Relaxed surfaces of Mg11V10O21 (Cm)

Miller indices refer to the conventional cell with roughly a = 5.2 Å, b = 9.0 Å, c = 17.5 Å, beta = 95.7°. A slab's termination, or an adsorbate's site, needn't be the most stable one. Unless it was free, the lattice is the bulk crystal's, which may come from another functional.

A (011) slab (33 Mg, 63 O and 30 V atoms, net moment 2.6 μB), relaxed in r2SCAN with the first 47 atoms held:
126
Lattice="5.1744 0 0 -1.7399 19.5581 0 0 0 26.4062" pbc="T T F"
O 0.878 2.334 11.008
Mg 0.008 12.075 11.038
O 3.456 18.86 11.183
Mg 4.317 9.237 11.252
V 3.433 6.351 11.438
O 2.564 16.078 11.422
O 1.718 13.149 11.559
V 2.583 3.44 11.659
V 1.743 0.479 11.763
O 0.868 10.321 11.808
O 0.011 7.494 12.027
Mg -0.851 17.14 11.97
O 4.357 4.515 12.162
V 3.459 14.268 12.163
O 3.418 1.615 12.401
Mg 2.592 11.395 12.358
O 0.876 18.207 12.526
Mg 1.726 8.557 12.572
O 0.024 15.409 12.721
V 0.886 5.65 12.76
V -0.004 2.674 12.93
O -0.872 12.442 12.931
O 3.453 9.625 13.123
V 2.609 19.365 13.11
Mg 1.733 16.459 13.292
O 2.584 6.829 13.368
O 1.717 3.8 13.548
V 0.868 13.585 13.49
O 0.911 0.926 13.731
Mg 0.006 10.713 13.685
O 3.465 17.512 13.825
Mg 4.313 7.875 13.895
V 3.45 4.978 14.063
O 2.608 14.706 14.095
O 1.761 11.772 14.23
Mg 2.582 2.041 14.269
O 0.862 8.958 14.455
V 0.014 18.669 14.458
Mg -0.857 15.777 14.617
O -0.009 6.146 14.668
O 4.262 3.154 14.801
Mg 3.453 12.903 14.812
O 3.457 0.289 14.98
Mg 2.587 10.029 15.01
Mg 1.722 7.191 15.223
O 0.86 16.815 15.155
O -0.031 14.033 15.394
Mg 1.972 11.161 7.368
V 0.933 8.25 7.609
O 0.29 18.033 7.59
V -0.038 5.436 7.732
O 3.499 12.219 7.909
O -0.666 15.249 7.865
V 4.289 2.518 8.029
Mg 1.785 19.19 8.044
O 2.61 9.465 8.133
O 1.798 6.515 8.236
V 0.796 16.396 8.217
Mg -0.146 13.437 8.359
O 0.815 3.705 8.496
O 0.037 0.718 8.599
Mg -0.846 10.572 8.623
V 3.469 7.668 8.672
V 2.588 4.738 8.854
O 2.577 17.413 8.858
V 1.716 1.899 9.04
O 0.886 11.693 9.073
O 1.736 14.637 9.05
Mg -0.849 18.511 9.163
O 0.011 8.844 9.404
V 3.447 15.642 9.423
O 4.312 5.868 9.583
Mg 2.58 12.825 9.628
O 3.439 3.01 9.806
O 2.608 0.057 9.891
Mg 1.761 9.923 9.948
V 0.891 7.014 10.088
O -0.005 16.731 10.112
Mg 0.004 4.111 10.318
O -0.852 13.836 10.266
V 4.341 1.166 10.481
O 3.47 10.979 10.512
O 2.617 8.154 10.67
Mg 1.736 17.836 10.651
O 1.721 5.195 10.818
Mg 0.864 14.943 10.851
V 0.847 4.305 15.388
O -0.891 11.122 15.542
V -0.017 1.393 15.628
O 3.434 8.275 15.737
V 2.55 18.038 15.708
Mg 1.708 15.083 15.916
O 2.618 5.397 15.967
O 1.781 2.435 16.09
V 0.858 12.231 16.131
Mg -0.035 9.349 16.312
O -0.889 19.113 16.297
O 3.419 16.24 16.463
Mg 4.321 6.448 16.632
O 2.586 13.373 16.673
V 3.532 3.553 16.815
O 1.68 10.378 16.898
V 2.576 0.601 16.995
V -0.013 17.348 17.12
O 0.842 7.549 17.167
O 0.027 4.696 17.267
Mg -0.885 14.425 17.415
O 4.258 1.703 17.471
V 3.372 11.559 17.512
Mg 2.573 8.663 17.625
O 1.712 18.464 17.598
O 0.841 15.583 17.697
V 0.899 2.89 17.89
Mg 1.871 5.762 17.897
O 0.04 12.683 18.04
O 4.301 9.76 18.128
O 3.38 7.004 18.335
V 2.619 16.592 18.34
Mg 3.42 19.528 18.262
O 2.368 3.918 18.365
O 1.544 1.149 18.466
Mg 1.649 13.839 18.514
Mg 0.684 10.906 18.716
O -1.097 17.72 18.68
Mg -0.266 8.038 18.903
O 3.148 14.97 18.976

A (11-2) slab (33 Mg, 63 O and 30 V atoms, net moment 3.1 μB), relaxed in r2SCAN with the first 45 atoms held:
126
Lattice="5.1666 0 0 -0.8324 18.9042 0 0 0 26.8148" pbc="T T F"
O 3.475 1.144 11.304
V 0.038 15.987 11.395
O 2.587 12.017 11.457
O 2.6 4.098 11.612
Mg 0.013 8.008 11.579
Mg 4.319 18.902 11.766
O 1.76 14.798 11.925
V 4.325 10.86 11.983
O 1.738 6.883 12.059
V 4.321 2.903 12.161
O 0.839 17.762 12.238
Mg 3.47 13.713 12.387
Mg 3.457 5.777 12.531
O 0.897 9.68 12.458
O 0.86 1.695 12.601
V 2.597 16.602 12.793
O 0.011 12.627 12.879
O 0.006 4.7 12.991
Mg 2.605 8.596 12.952
V 2.564 0.539 13.16
O 4.332 15.407 13.291
O 4.325 7.483 13.424
V 1.75 11.445 13.354
V 1.727 3.489 13.488
O 3.518 18.348 13.608
Mg 0.893 14.297 13.758
Mg 0.884 6.362 13.901
O 3.486 10.287 13.881
O 3.4 2.31 14.041
O 2.647 13.198 14.227
V 0.046 17.185 14.156
Mg 0.027 9.178 14.32
O 2.607 5.266 14.378
V -0.022 1.215 14.494
Mg 4.337 12.03 14.727
O 1.753 15.956 14.667
O 1.748 8.068 14.795
V 4.34 4.062 14.878
O 1.716 0.055 15.053
Mg 3.482 14.882 15.13
O 0.861 10.861 15.226
Mg 3.47 6.947 15.271
O 0.908 2.9 15.42
V 2.637 17.743 15.51
O 0.019 13.773 15.572
O 0.307 10.175 7.466
Mg 2.831 6.345 7.58
V 2.9 14.347 7.558
Mg 1.817 17.185 7.662
O 0.097 2.183 7.805
O 4.356 13.144 7.899
O 4.36 5.243 8.029
V 1.753 9.216 7.956
V 1.738 1.107 8.149
Mg 0.753 11.943 8.221
O 3.455 16.07 8.205
Mg 0.688 3.953 8.386
O 3.482 7.952 8.468
V 0.088 14.91 8.548
O 2.658 18.802 8.554
O 2.578 10.774 8.849
O 2.515 2.852 8.936
Mg 0.021 6.826 8.878
V -0.747 17.707 8.963
O 1.757 13.621 9.112
O 1.735 5.691 9.24
V 4.338 9.681 9.167
V 4.218 1.659 9.276
Mg 3.474 12.472 9.607
O 0.961 16.6 9.574
Mg 3.422 4.54 9.691
O 0.928 8.517 9.735
O 0.798 0.551 9.94
V 2.65 15.416 10.04
O 0.053 11.428 10.114
Mg 2.627 7.413 10.242
O -0.037 3.451 10.29
V 1.735 18.398 10.374
O 4.357 14.22 10.532
Mg 1.745 10.278 10.649
O 4.335 6.309 10.719
V 1.723 2.318 10.785
O 3.449 17.215 10.908
Mg 0.879 13.118 10.996
Mg 0.858 5.18 11.141
O 3.443 9.11 11.118
O 0.043 5.824 15.702
Mg 2.615 9.771 15.705
Mg 2.589 1.752 15.887
O 4.364 16.59 16.004
O 4.313 8.625 16.133
V 1.759 12.621 16.074
V 1.757 4.647 16.248
O 4.275 0.594 16.372
Mg 0.893 15.484 16.493
Mg 0.855 7.526 16.627
O 3.496 11.464 16.566
O 3.458 3.418 16.724
V 0.041 18.433 16.935
O 2.643 14.418 16.978
O 2.567 6.416 17.133
Mg 0.038 10.387 17.146
V 0.022 2.269 17.4
O 1.753 17.199 17.377
V 4.348 5.19 17.646
O 1.731 9.257 17.613
V 4.292 13.191 17.579
O 1.835 1.228 17.691
O 0.822 12.15 17.885
Mg 3.499 16.095 17.852
O 0.936 4.047 18.047
Mg 3.452 8.09 17.992
V 3.553 0.11 18.338
O 0.06 14.954 18.285
O -0.028 6.974 18.382
Mg 2.771 10.933 18.467
V 2.703 2.967 18.613
O 4.308 17.736 18.607
O 4.28 9.691 18.82
Mg 1.647 13.754 18.785
V 1.651 5.777 18.969
O 4.093 1.767 19.084
O 3.281 12.738 19.056
Mg 0.731 16.725 19.17
O 3.293 4.593 19.255
Mg 0.63 8.588 19.294

A (111) slab (33 Mg, 63 O and 30 V atoms, net moment 4.9 μB), relaxed in r2SCAN with the first 46 atoms held:
126
Lattice="5.1666 0 0 1.7031 18.3944 0 0 0 27.0938" pbc="T T F"
Mg 6.005 14.133 11.319
O 2.575 5.075 11.355
V 5.132 0.927 11.509
O 3.396 10.114 11.51
Mg 0.852 6.207 11.737
O 4.295 15.247 11.705
O 3.427 2.16 11.871
Mg 1.705 11.315 11.924
O 4.293 7.359 12.137
V 2.574 16.484 12.11
O 5.182 12.517 12.338
V 1.721 3.351 12.356
Mg 2.573 8.5 12.533
O 5.987 17.693 12.587
Mg 3.428 13.646 12.728
O 5.167 4.606 12.75
O 6.031 9.636 12.895
V 2.545 0.533 12.952
Mg 3.438 5.721 13.146
O 1.701 14.782 13.127
V 4.293 10.829 13.335
O 0.8 1.65 13.351
O 1.716 6.872 13.545
V 5.133 16.003 13.56
V 4.294 2.895 13.733
O 2.555 12.04 13.721
Mg 5.162 8.014 13.938
O 3.375 17.235 13.926
Mg 6.017 13.159 14.138
O 2.573 4.126 14.176
Mg 5.151 0.002 14.342
O 3.455 9.131 14.356
O 4.288 14.266 14.515
Mg 0.858 5.233 14.558
V 1.718 10.343 14.744
O 3.475 1.161 14.769
O 4.306 6.37 14.95
V 2.581 15.52 14.961
V 1.741 2.387 15.147
O 5.146 11.538 15.185
O 6.053 16.75 15.335
Mg 2.58 7.526 15.35
Mg 3.438 12.673 15.548
O 5.174 3.615 15.585
O 0.829 8.654 15.74
V 4.268 17.862 15.738
V 2.295 2.407 7.484
O 5.781 11.706 7.533
Mg 3.169 7.529 7.597
O 6.577 16.839 7.62
O 0.777 3.579 7.775
Mg 4.118 12.655 7.839
V 5.15 17.961 7.949
O 1.643 8.661 7.995
V 4.236 4.657 8.057
O 2.544 13.813 8.233
Mg 5.286 9.937 8.256
O 1.656 0.771 8.416
V 4.983 1.897 8.518
Mg 6.183 15.126 8.453
O 2.552 5.965 8.612
O 3.376 11.11 8.775
Mg 0.83 7.135 8.939
V 1.619 12.268 8.997
O 4.194 16.425 8.998
O 3.365 3.066 9.156
O 4.273 8.309 9.236
V 2.48 17.518 9.232
O 5.136 13.588 9.43
V 1.667 4.305 9.511
Mg 2.569 9.478 9.62
O 4.191 0.317 9.719
Mg 3.444 14.679 9.831
O 5.112 5.537 9.907
O 6.03 10.63 10.131
Mg 2.503 1.459 10.154
Mg 3.408 6.678 10.327
O 1.705 15.783 10.284
V 4.274 11.806 10.531
O 0.84 2.605 10.588
V 5.154 16.99 10.728
O 1.69 7.814 10.751
V 4.305 3.847 10.929
O 2.516 12.979 10.935
Mg 5.152 8.99 11.107
O 3.441 18.192 11.12
O 1.732 13.805 15.92
Mg 3.436 4.753 15.99
O 0.878 0.726 16.102
Mg 4.303 9.848 16.157
O 1.732 5.894 16.327
V 5.205 15.033 16.349
O 2.615 11.039 16.544
V 4.31 1.913 16.555
Mg 5.176 7.041 16.75
O 3.424 16.214 16.79
O 2.572 3.093 16.942
Mg 6.045 12.16 16.934
O 3.466 8.185 17.151
V 1.732 17.505 17.213
O 4.318 13.336 17.337
Mg 0.851 4.241 17.465
O 3.418 0.116 17.649
V 1.733 9.366 17.611
O 4.315 5.397 17.835
V 2.545 14.55 17.842
O 5.172 10.569 17.913
V 1.712 1.354 18.067
Mg 2.602 6.568 18.147
O 6.044 15.813 18.115
O 5.154 2.602 18.313
Mg 3.47 11.728 18.397
O 0.89 7.723 18.463
Mg 4.19 16.815 18.624
O 1.729 12.85 18.657
Mg 3.277 3.745 18.833
O 2.702 18.125 18.909
V 4.322 8.976 19.039
O 1.77 5.031 19.079
V 5.238 14.075 19.061
V 4.504 0.953 19.2
O 2.595 10.156 19.226
O 3.69 15.075 19.377
O 2.779 1.972 19.492
Mg 5.415 6.167 19.489
Mg 6.198 11.237 19.753
